Relaxed structures: In0.9375Al0.0625As0.9375Sb0.0625/In0.8125Al0.1875As0.75Sb0.25 on GaSb(001)

Each layer is strained to the substrate's lattice, and an alloy is one quasirandom cell.

A superlattice of the two layers (Al6As40In42Sb8), relaxed in r2SCAN:
96
Lattice="8.6394 0 0 0 8.6394 0 0 0 36.5537" pbc="T T T"
In 0.004 4.315 0.687
In 0.002 0.004 0.811
In 4.315 4.224 0.811
In 4.318 0.08 0.906
As 2.131 4.302 2.272
As 6.508 4.303 2.263
As 2.148 0.012 2.373
As 6.492 0.012 2.369
In 2.166 2.193 3.847
In 6.473 2.194 3.843
In 2.179 6.442 3.824
In 6.46 6.441 3.82
As 8.638 2.168 5.308
As 8.638 6.47 5.305
As 4.321 2.267 5.394
As 4.321 6.367 5.392
In -0.001 0.01 6.786
In -0.001 4.307 6.803
Al 4.32 4.316 6.812
In 4.32 8.636 6.808
As 2.25 4.299 8.208
As 6.389 4.299 8.208
As 2.144 0.016 8.302
As 6.495 0.016 8.302
In 2.09 6.449 9.733
In 6.549 6.449 9.732
In 2.17 2.186 9.814
In 6.468 2.186 9.812
As 4.32 2.172 11.346
As 8.638 2.185 11.331
As 8.638 6.448 11.331
Sb 4.32 6.468 11.356
In 8.637 0 12.837
In 4.32 0.091 12.928
In 8.636 4.313 12.905
In 4.321 4.229 12.967
As 2.147 0.012 14.392
As 6.49 0.012 14.396
As 2.155 4.302 14.452
As 6.482 4.301 14.461
In 2.182 2.133 15.947
In 2.197 6.5 15.924
In 6.438 6.503 15.933
In 6.453 2.129 15.956
As 0.002 2.128 17.386
As 0.002 6.507 17.379
As 4.312 2.117 17.542
As 4.313 6.516 17.542
Al 4.316 4.316 18.772
In 8.638 4.309 18.818
In 0.013 0.008 18.921
Al 4.307 8.638 18.94
As 6.387 0.017 20.304
As 2.252 0.015 20.358
Sb 2.259 4.297 20.41
Sb 6.376 4.296 20.406
In 6.504 6.613 21.932
In 6.43 2.015 22.017
In 2.125 6.585 21.975
In 2.207 2.043 22.055
As 8.62 2.108 23.498
As 8.615 6.538 23.496
As 4.339 1.995 23.637
Sb 4.336 6.609 23.646
In 8.549 4.322 24.964
In 8.636 0.008 25.1
In 4.412 4.212 25.054
Al 4.325 0.094 25.193
As 2.257 0.028 26.541
As 6.385 0.023 26.544
Sb 2.147 4.314 26.632
As 6.492 4.31 26.634
In 6.436 2.125 28.13
In 6.42 6.526 28.105
In 2.213 2.042 28.217
In 2.228 6.616 28.188
As 8.621 2.085 29.576
As 8.623 6.565 29.567
As 4.347 2.116 29.794
As 4.346 6.538 29.79
In 0.005 4.317 30.936
Al 4.325 4.327 31.007
Al 4.341 0.007 31.202
In 8.612 0.016 31.178
As 2.245 0.026 32.57
As 6.388 0.025 32.618
Sb 2.224 4.307 32.585
Sb 6.424 4.306 32.589
In 2.098 6.586 34.167
In 6.542 6.572 34.186
In 2.186 2.064 34.25
In 6.455 2.076 34.27
As 0.006 2.109 35.76
As 4.314 2.114 35.813
As 0.006 6.53 35.763
Sb 4.314 6.511 35.816
